Relaxed structures: R3m MoS2(0001) on Cmc21 Mg2PN3(100)

6 cells of MoS2(0001) on 2 of Mg2PN3(100), with [10-10] along [010]; the film is strained by +2.4% and −1.7% in the plane and +0.3% along its normal. The learned potential PET-MAD placed the film on the substrate, for up to three pairs of terminations. DFT then relaxed up to 6 Å on each side of the interface, with the rest of the substrate held and the rest of the film rigid, and the same atoms of each slab alone.

The strained slab of R3m MoS2(0001) alone (24 Mo and 48 S atoms), relaxed in r2SCAN+rVV10:
72
Lattice="0 5.6369 0 -9.3732 0 0 0 0 35.84" pbc="T T F"
S -6.687 0.946 7.119
S -3.562 0.946 7.12
S -0.437 0.948 7.119
S -8.249 3.765 7.118
S -5.124 3.764 7.119
S -2 3.765 7.119
Mo -6.687 2.814 8.671
Mo -3.563 2.814 8.671
Mo -0.439 2.815 8.671
Mo -8.249 5.633 8.671
Mo -5.125 5.633 8.671
Mo -2 5.633 8.671
S -6.687 0.949 10.222
S -3.562 0.948 10.222
S -0.438 0.949 10.222
S -8.249 3.767 10.222
S -5.124 3.768 10.222
S -2.001 3.767 10.222
S -8.25 1.914 13.263
S -5.125 1.914 13.263
S -2.001 1.914 13.263
S -6.688 4.732 13.263
S -3.563 4.732 13.263
S -0.439 4.732 13.263
Mo -6.688 0.963 14.815
Mo -3.563 0.963 14.815
Mo -0.439 0.963 14.815
Mo -8.25 3.782 14.815
Mo -5.125 3.782 14.815
Mo -2.001 3.782 14.815
S -8.249 1.912 16.367
S -5.125 1.912 16.367
S -2.001 1.912 16.367
S -6.687 4.731 16.367
S -3.563 4.731 16.367
S -0.439 4.731 16.367
S -8.25 0.035 19.482
S -5.125 0.035 19.482
S -2.001 0.035 19.482
S -6.688 2.853 19.482
S -3.563 2.853 19.482
S -0.439 2.853 19.482
Mo -8.25 1.903 21.035
Mo -5.125 1.903 21.035
Mo -2.001 1.903 21.035
Mo -6.688 4.721 21.035
Mo -3.563 4.721 21.035
Mo -0.439 4.721 21.035
S -8.249 0.033 22.587
S -5.125 0.033 22.587
S -2.001 0.033 22.587
S -6.687 2.852 22.587
S -3.563 2.852 22.587
S -0.439 2.852 22.587
S -6.692 1.015 25.619
S -3.568 1.015 25.619
S -0.444 1.015 25.619
S -8.255 3.833 25.619
S -5.13 3.833 25.619
S -2.006 3.833 25.619
Mo -8.255 0.062 27.17
Mo -5.131 0.062 27.17
Mo -2.006 0.062 27.17
Mo -6.693 2.881 27.17
Mo -3.568 2.881 27.17
Mo -0.444 2.881 27.17
S -6.692 1.012 28.722
S -3.568 1.012 28.722
S -0.444 1.012 28.722
S -8.255 3.831 28.722
S -5.13 3.831 28.722
S -2.006 3.831 28.722
